Relaxed structures: bilayer GaS

The layers stand free in vacuum.

One layer alone (2 Ga and 2 S atoms), relaxed in r2SCAN+rVV10:
4
Lattice="3.5775 0 0 -1.7888 3.0982 0 0 0 27" pbc="T T F"
S 0 2.065 15.108
Ga 1.789 1.033 16.182
Ga 1.789 1.033 18.62
S 0 2.065 19.693
